Relaxed structures: Fm-3m Al(110) on I4/m Nb5Se4(100)

6 cells of Al(110) on 2 of Nb5Se4(100), with [1-1-1] along [001]; the film is strained by +1.7% and +0.0% in the plane and −0.4% along its normal. The learned potential PET-MAD placed the film on the substrate, for up to three pairs of terminations. DFT then relaxed up to 6 Å on each side of the interface, with the rest of the substrate held and the rest of the film rigid, and the same atoms of each slab alone.

The interface (Al54Nb30Se24), relaxed in r2SCAN+rVV10:
108
Lattice="6.8886 0 0 0 9.9042 0 0 0 40.96" pbc="T T F"
Se 0.006 0.699 6.518
Se 3.45 0.699 6.518
Nb 1.724 9.032 7.907
Nb 5.168 9.032 7.907
Nb 1.727 1.605 8.395
Nb 5.172 1.605 8.395
Se 0.002 7.301 9.144
Se 3.446 7.301 9.144
Nb 0.006 9.894 9.935
Nb 3.45 9.894 9.935
Se 0.002 2.723 10.195
Se 3.446 2.723 10.195
Nb 1.726 7.973 11.104
Nb 5.17 7.973 11.104
Nb 1.726 1.338 11.703
Nb 5.17 1.338 11.703
Se 1.721 5.503 11.915
Se 5.166 5.503 11.915
Se 0.002 9.384 12.641
Se 3.446 9.384 12.641
Nb 0.001 3.683 12.744
Nb 3.446 3.683 12.744
Nb 0 6.886 13.453
Nb 3.444 6.886 13.453
Se 1.722 2.161 14.131
Se 5.166 2.161 14.131
Nb 1.722 4.952 14.707
Nb 5.166 4.952 14.707
Se 1.722 7.744 15.282
Se 5.166 7.744 15.282
Nb 0 3.018 15.96
Nb 3.444 3.018 15.96
Nb 0 6.203 16.648
Nb 3.445 6.201 16.651
Se 0.001 0.556 16.829
Se 3.446 0.573 16.856
Se 1.719 4.371 17.521
Se 5.169 4.379 17.515
Nb 1.734 8.642 17.71
Nb 5.164 8.647 17.727
Nb 1.695 1.91 18.381
Nb 5.199 1.938 18.388
Se 0.02 7.105 19.095
Se 3.435 7.085 19.098
Nb 3.463 0.027 19.631
Nb 6.877 0.022 19.614
Se 3.454 2.827 20.238
Se 6.878 2.845 20.282
Nb 5.162 8.05 20.856
Nb 1.735 7.934 20.956
Nb 1.718 1.185 21.449
Nb 5.161 1.343 21.691
Al 6.499 5.965 22.07
Al 3.812 6.047 22.231
Se 3.456 9.331 22.435
Se 6.867 9.298 22.397
Al 5.267 3.87 23.09
Al 2.843 2.841 23.288
Al 0.348 1.92 23.611
Al 1.596 6.827 23.558
Al 0.628 4.388 24.43
Al 5.284 6.867 24.611
Al 3.168 5.166 24.735
Al 2.592 0.397 24.774
Al 4.906 1.781 24.777
Al 0.371 8.725 24.951
Al 2.769 7.749 26.043
Al 2.698 2.838 26.115
Al 5.249 4.374 26.056
Al 4.941 9.34 26.134
Al 0.38 1.245 26.204
Al 0.522 6.234 26.261
Al 4.997 1.998 27.539
Al 0.498 3.692 27.543
Al 2.817 5.299 27.512
Al 5.054 6.91 27.512
Al 2.712 0.36 27.567
Al 0.462 8.634 27.616
Al 0.446 1.179 28.954
Al 2.742 2.83 28.954
Al 5.038 4.481 28.954
Al 0.446 6.131 28.954
Al 2.742 7.782 28.954
Al 5.038 9.433 28.954
Al 2.741 0.352 30.384
Al 5.037 2.003 30.384
Al 0.445 3.654 30.384
Al 2.741 5.304 30.384
Al 5.037 6.955 30.384
Al 0.445 8.606 30.384
Al 0.446 1.177 31.743
Al 2.742 2.828 31.743
Al 5.038 4.478 31.743
Al 0.446 6.129 31.743
Al 2.742 7.78 31.743
Al 5.038 9.43 31.743
Al 2.735 0.346 33.21
Al 5.031 1.997 33.21
Al 0.439 3.648 33.21
Al 2.735 5.298 33.21
Al 5.031 6.949 33.21
Al 0.439 8.6 33.21
Al 0.44 1.171 34.505
Al 2.736 2.822 34.505
Al 5.032 4.472 34.505
Al 0.44 6.123 34.505
Al 2.736 7.774 34.505
Al 5.032 9.424 34.505

The strained slab of Fm-3m Al(110) alone (Al54), relaxed in r2SCAN+rVV10:
54
Lattice="6.8886 0 0 0 9.9042 0 0 0 25.6" pbc="T T F"
Al 0.473 1.166 7.188
Al 2.769 2.817 7.188
Al 5.065 4.468 7.188
Al 0.473 6.119 7.188
Al 2.769 7.769 7.188
Al 5.065 9.42 7.188
Al 2.769 0.342 8.545
Al 5.065 1.992 8.545
Al 0.472 3.643 8.545
Al 2.769 5.294 8.545
Al 5.065 6.944 8.545
Al 0.472 8.595 8.545
Al 0.473 1.167 9.963
Al 2.769 2.818 9.963
Al 5.065 4.469 9.963
Al 0.473 6.12 9.963
Al 2.769 7.77 9.963
Al 5.065 9.421 9.963
Al 2.769 0.343 11.344
Al 5.065 1.993 11.344
Al 0.473 3.644 11.344
Al 2.769 5.295 11.344
Al 5.065 6.945 11.344
Al 0.473 8.596 11.344
Al 0.473 1.169 12.794
Al 2.769 2.819 12.794
Al 5.066 4.47 12.794
Al 0.473 6.121 12.794
Al 2.769 7.771 12.794
Al 5.066 9.422 12.794
Al 2.769 0.342 14.224
Al 5.065 1.992 14.224
Al 0.472 3.643 14.224
Al 2.769 5.294 14.224
Al 5.065 6.944 14.224
Al 0.472 8.595 14.224
Al 0.473 1.166 15.583
Al 2.769 2.817 15.583
Al 5.066 4.468 15.583
Al 0.473 6.118 15.583
Al 2.769 7.769 15.583
Al 5.066 9.42 15.583
Al 2.762 0.336 17.05
Al 5.059 1.986 17.05
Al 0.466 3.637 17.05
Al 2.762 5.288 17.05
Al 5.059 6.939 17.05
Al 0.466 8.589 17.05
Al 0.467 1.16 18.345
Al 2.763 2.811 18.345
Al 5.06 4.462 18.345
Al 0.467 6.112 18.345
Al 2.763 7.763 18.345
Al 5.06 9.414 18.345
